Relaxed structures: Im-3m Nb(110) on Ia-3 Sc2O3(110)

9 cells of Nb(110) on 1 of Sc2O3(110), with [1-1-5] along [1-1-1]; the film is strained by −0.4% and −0.4% in the plane and +0.8% along its normal. The learned potential PET-MAD placed the film on the substrate, for up to three pairs of terminations. DFT then relaxed up to 6 Å on each side of the interface, with the rest of the substrate held and the rest of the film rigid, and the same atoms of each slab alone.

The interface (Nb45O72Sc48), relaxed in r2SCAN+rVV10:
165
Lattice="8.5228 0 0 -2.8409 8.0354 0 0 0 44.8" pbc="T T F"
O 5.066 3.939 6.891
O 7.678 1.97 6.972
O 3.161 1.71 7.124
Sc 1.154 2.233 7.144
O 2.603 6.439 7.106
Sc 7.046 3.997 7.313
Sc 1.405 8.003 7.327
O 0.702 4.106 7.453
Sc 4.493 5.791 7.479
O -1.932 6.009 7.474
Sc 4.391 2.844 8.484
O 0.416 7.025 8.719
O 5.226 0.878 8.777
O 0.933 1.186 8.799
Sc 1.641 5.304 8.794
Sc 7.297 1.265 8.877
O 3.645 4.728 9.023
O 4.749 7.262 9.037
O 6.461 3.25 9.081
Sc -1.66 7.117 9.127
O 0.826 4.019 10.284
Sc 4.036 0.143 10.42
O 3.503 2.229 10.357
O 6.346 5.679 10.567
Sc 4.25 6.023 10.642
Sc 1.421 2.01 10.658
O 2.167 6.352 10.682
O 7.85 1.783 10.883
Sc -1.213 3.865 10.881
O -0.802 8.019 10.953
Sc 1.623 4.879 12.104
O 4.864 0.724 12.194
O 4.864 7.308 12.189
O 3.78 4.787 12.263
Sc 4.059 2.727 12.353
O 6.095 3.15 12.443
Sc -1.623 6.744 12.353
O 1.902 2.818 12.511
O -0.413 5.013 12.517
Sc 6.9 1.148 12.601
O 1.902 5.987 13.844
Sc 4.059 6.17 13.844
O -0.671 7.935 13.771
O -0.413 2.155 14.019
Sc 4.261 0 14.092
Sc -1.421 4.018 14.092
O 6.095 5.88 14.166
Sc 1.623 1.865 14.341
O 3.78 2.048 14.341
O 6.353 0.101 14.415
Sc -1.218 6.888 15.584
O 6.095 3.023 15.669
O -0.413 4.885 15.742
O 3.78 5.217 15.674
Sc 7.305 1.291 15.832
Sc 1.623 5.309 15.832
O 1.902 3.248 15.922
O 0.818 0.727 15.996
O 0.818 7.311 15.991
Sc 4.059 3.157 16.081
O 3.659 8.032 17.25
Sc 6.9 4.161 17.324
O -2.17 6.255 17.324
O 3.512 1.679 17.498
Sc 1.421 2.009 17.572
O -0.671 2.338 17.646
Sc 4.261 6.027 17.572
O 2.17 5.798 17.82
Sc 1.623 7.892 17.82
O 4.864 4.021 17.894
Sc 7.305 0.861 19.063
O 2.023 3.291 19.148
O 0.939 0.77 19.222
O -0.818 4.742 19.153
Sc 4.059 2.727 19.312
Sc -1.623 6.744 19.312
O 0.413 7.168 19.402
O 5.269 0.995 19.475
O 4.743 6.836 19.47
Sc 1.218 5.165 19.56
O 5.01 3.917 20.729
O 7.584 1.969 20.803
Sc 1.218 2.152 20.803
O 2.428 6.173 20.978
Sc 4.261 0 21.051
O 3.254 1.862 21.125
Sc -1.421 4.018 21.051
Sc 4.464 5.883 21.3
O -1.902 6.066 21.3
O 0.671 4.119 21.373
O 0.932 1.177 22.595
Sc 4.465 2.87 22.55
O 0.418 7.047 22.624
O 5.266 0.862 22.699
Sc 7.297 1.268 22.757
Sc 1.645 5.321 22.759
O 6.495 3.285 22.933
O 4.738 7.246 22.906
O 3.668 4.729 22.966
Sc -1.634 7.177 22.997
O 0.789 4.026 24.143
Sc 4.083 0.129 24.29
O 3.515 2.201 24.293
O 6.36 5.684 24.406
Sc 1.41 2.021 24.486
O 2.207 6.364 24.537
Sc 4.261 5.976 24.636
O 7.855 1.774 24.701
O 2.044 0.034 24.815
Sc -1.241 3.864 24.767
Sc 1.572 4.893 25.876
Sc -1.563 6.763 26.098
O 4.922 0.571 26.209
O 6.025 3.163 26.238
O 3.595 4.715 26.235
O 4.956 7.217 26.204
Sc 3.982 2.64 26.3
Sc 6.893 1.093 26.352
O 1.699 2.807 26.364
O -0.414 5.084 26.418
Nb 2.013 7.698 28.229
Nb 6.339 3.868 28.253
Nb 1.234 2.98 28.362
Nb 3.273 4.963 28.406
Nb 0.067 5.648 28.487
Nb 5.224 6.83 28.457
Nb 1.926 0.283 28.783
Nb 7.424 1.465 29.072
Nb 4.125 2.175 29.1
Nb -0.54 3.645 30.891
Nb 4.825 4.505 30.896
Nb 1.652 5.315 30.884
Nb -1.553 6.156 30.889
Nb 3.765 7.051 30.868
Nb 2.552 2.696 31.035
Nb 0.661 7.878 30.955
Nb 0.397 0.795 31.051
Nb 5.73 1.75 31.107
Nb 1.953 0.387 33.318
Nb 7.319 1.28 33.318
Nb 4.162 2.173 33.318
Nb 1.006 3.066 33.318
Nb 6.372 3.959 33.318
Nb 3.215 4.851 33.318
Nb 0.059 5.744 33.318
Nb 5.425 6.637 33.318
Nb 2.268 7.53 33.318
Nb 0.376 0.835 35.676
Nb 5.742 1.728 35.676
Nb 2.585 2.621 35.676
Nb -0.571 3.513 35.676
Nb 4.795 4.406 35.676
Nb 1.638 5.299 35.676
Nb -1.518 6.192 35.676
Nb 3.848 7.085 35.676
Nb 0.691 7.978 35.676
Nb 1.954 0.389 37.914
Nb 7.32 1.281 37.914
Nb 4.163 2.174 37.914
Nb 1.007 3.067 37.914
Nb 6.373 3.96 37.914
Nb 3.216 4.853 37.914
Nb 0.06 5.745 37.914
Nb 5.426 6.638 37.914
Nb 2.269 7.531 37.914

The strained slab of Im-3m Nb(110) alone (Nb45), relaxed in r2SCAN+rVV10:
45
Lattice="8.5228 0 0 -2.8409 8.0354 0 0 0 22.4" pbc="T T F"
Nb 1.93 0.388 6.571
Nb 7.296 1.281 6.571
Nb 4.139 2.174 6.571
Nb 0.983 3.067 6.571
Nb 6.349 3.959 6.571
Nb 3.192 4.852 6.571
Nb 0.036 5.745 6.571
Nb 5.402 6.638 6.571
Nb 2.245 7.531 6.571
Nb 0.354 0.834 8.838
Nb 5.72 1.726 8.838
Nb 2.563 2.619 8.838
Nb -0.593 3.512 8.838
Nb 4.773 4.405 8.838
Nb 1.617 5.298 8.838
Nb -1.54 6.19 8.838
Nb 3.826 7.083 8.838
Nb 0.67 7.976 8.838
Nb 1.934 0.386 11.197
Nb 7.301 1.279 11.197
Nb 4.144 2.171 11.197
Nb 0.987 3.064 11.197
Nb 6.354 3.957 11.197
Nb 3.197 4.85 11.197
Nb 0.04 5.743 11.197
Nb 5.407 6.636 11.197
Nb 2.25 7.529 11.197
Nb 0.357 0.834 13.555
Nb 5.723 1.726 13.555
Nb 2.567 2.619 13.555
Nb -0.59 3.512 13.555
Nb 4.777 4.405 13.555
Nb 1.62 5.298 13.555
Nb -1.537 6.19 13.555
Nb 3.83 7.083 13.555
Nb 0.673 7.976 13.555
Nb 1.935 0.387 15.793
Nb 7.301 1.28 15.793
Nb 4.145 2.173 15.793
Nb 0.988 3.065 15.793
Nb 6.354 3.958 15.793
Nb 3.198 4.851 15.793
Nb 0.041 5.744 15.793
Nb 5.407 6.637 15.793
Nb 2.251 7.53 15.793

The interface (Nb45O72Sc48), relaxed in r2SCAN+rVV10:
165
Lattice="8.5228 0 0 -2.8409 8.0354 0 0 0 44.8" pbc="T T F"
O 0.315 6.831 7.05
O 5.252 0.991 7.14
O 0.885 1.275 7.056
Sc 4.626 2.942 7.172
O 3.568 4.7 7.213
Sc 1.642 5.369 7.333
Sc 7.327 1.28 7.356
O 6.525 3.292 7.368
O 4.826 7.355 7.412
Sc -1.615 7.319 7.5
O 0.819 4.048 8.536
Sc 4.08 0.155 8.554
O 3.53 2.274 8.694
O 6.374 5.714 8.844
Sc 4.32 6.022 8.794
Sc 1.431 2.044 8.859
O 2.201 6.366 8.961
O 2.016 0.049 9.214
O -0.637 1.825 9.224
Sc -1.215 3.912 9.155
Sc 1.647 4.875 10.426
O 4.854 0.717 10.456
O 3.778 4.79 10.543
O 4.861 7.302 10.473
Sc -1.639 6.75 10.644
Sc 4.061 2.735 10.669
O 6.09 3.157 10.726
O 1.902 2.85 10.802
O -0.4 5.02 10.802
Sc 6.887 1.134 10.894
O -0.671 7.935 12.038
O 1.902 5.987 12.112
Sc 4.059 6.17 12.112
O -0.413 2.155 12.287
Sc 4.261 0 12.36
Sc -1.421 4.018 12.36
O 6.095 5.88 12.434
Sc 1.623 1.865 12.609
O 3.78 2.048 12.609
O 6.353 0.101 12.682
O 6.095 3.023 13.936
O 3.78 5.217 13.942
Sc -1.218 6.888 13.852
O -0.413 4.885 14.01
Sc 7.305 1.291 14.1
Sc 1.623 5.309 14.1
O 1.902 3.248 14.19
O 0.818 0.727 14.264
Sc 4.059 3.157 14.348
O 0.818 7.311 14.258
O 3.659 8.032 15.518
Sc 6.9 4.161 15.591
O -2.17 6.255 15.591
O 3.512 1.679 15.766
Sc 1.421 2.009 15.84
Sc 4.261 6.027 15.84
O -0.671 2.338 15.914
O 2.17 5.798 16.088
Sc 1.623 7.892 16.088
O 4.864 4.021 16.162
Sc 7.305 0.861 17.331
O 2.023 3.291 17.416
O -0.818 4.742 17.421
O 0.939 0.77 17.489
Sc 4.059 2.727 17.579
Sc -1.623 6.744 17.579
O 5.269 0.995 17.743
O 4.743 6.836 17.738
O 0.413 7.168 17.669
Sc 1.218 5.165 17.828
O 5.01 3.917 18.997
O 7.584 1.969 19.071
Sc 1.218 2.152 19.071
O 2.428 6.173 19.245
Sc 4.261 0 19.319
Sc -1.421 4.018 19.319
O 3.254 1.862 19.393
O 0.671 4.119 19.641
Sc 4.464 5.883 19.567
O -1.902 6.066 19.567
Sc 4.464 2.87 20.811
O 0.939 1.2 20.901
O 0.413 7.04 20.895
O 5.269 0.867 20.969
Sc 7.305 1.291 21.059
Sc 1.623 5.309 21.059
O 4.743 7.266 21.149
O 6.5 3.294 21.217
O 3.659 4.745 21.223
Sc -1.623 7.174 21.307
O 0.774 4.029 22.444
Sc 4.078 0.148 22.529
O 3.512 2.22 22.521
Sc 1.411 2.039 22.738
O 6.343 5.712 22.71
Sc 4.257 6.033 22.806
O 2.163 6.349 22.867
Sc -1.235 3.866 23.035
O 2.028 0.011 23.146
O 7.857 1.754 23.074
O 4.949 0.705 24.31
Sc 1.608 4.862 24.289
O 3.773 4.777 24.381
Sc 4.074 2.739 24.515
Sc -1.596 6.778 24.514
O 4.915 7.267 24.493
O 1.87 2.843 24.568
O 6.113 3.138 24.61
O -0.467 5.052 24.685
Sc 6.899 1.121 24.887
Sc 3.965 6.086 26.043
O 1.895 5.856 26.053
O -0.726 7.766 26.061
Sc 1.342 7.905 26.096
Sc 1.561 1.684 26.186
Sc -1.4 4.002 26.212
O 3.659 1.91 26.308
O -0.507 2.15 26.375
O 6.294 0.04 26.705
O 5.859 5.704 26.97
Nb 1.698 5.121 28.169
Nb 3.573 2.324 28.366
Nb 5.498 7.504 28.441
Nb 6.468 2.115 28.465
Nb 0.614 2.457 28.641
Nb 4.523 4.805 28.602
Nb -0.268 7.743 28.606
Nb -1.177 5.093 28.745
Nb 2.627 7.591 28.698
Nb 7.337 0.922 30.806
Nb 1.68 0.979 30.836
Nb 2.579 3.639 30.822
Nb 5.419 3.558 30.835
Nb 4.471 0.96 30.89
Nb -0.228 3.636 30.886
Nb -2.156 6.333 30.861
Nb 0.722 6.313 30.855
Nb 3.53 6.254 30.871
Nb 0.698 2.283 33.214
Nb 3.539 2.283 33.214
Nb 6.38 2.283 33.214
Nb -1.196 4.961 33.214
Nb 1.645 4.961 33.214
Nb 4.486 4.961 33.214
Nb -0.249 7.639 33.214
Nb 2.592 7.639 33.214
Nb 5.433 7.639 33.214
Nb 1.645 0.945 35.572
Nb 4.486 0.945 35.572
Nb 7.327 0.945 35.572
Nb -0.249 3.623 35.572
Nb 2.592 3.623 35.572
Nb 5.433 3.623 35.572
Nb -2.143 6.302 35.572
Nb 0.698 6.302 35.572
Nb 3.539 6.302 35.572
Nb 0.698 2.284 37.81
Nb 3.539 2.284 37.81
Nb 6.38 2.284 37.81
Nb -1.196 4.962 37.81
Nb 1.645 4.962 37.81
Nb 4.486 4.962 37.81
Nb -0.248 7.641 37.81
Nb 2.592 7.641 37.81
Nb 5.433 7.641 37.81
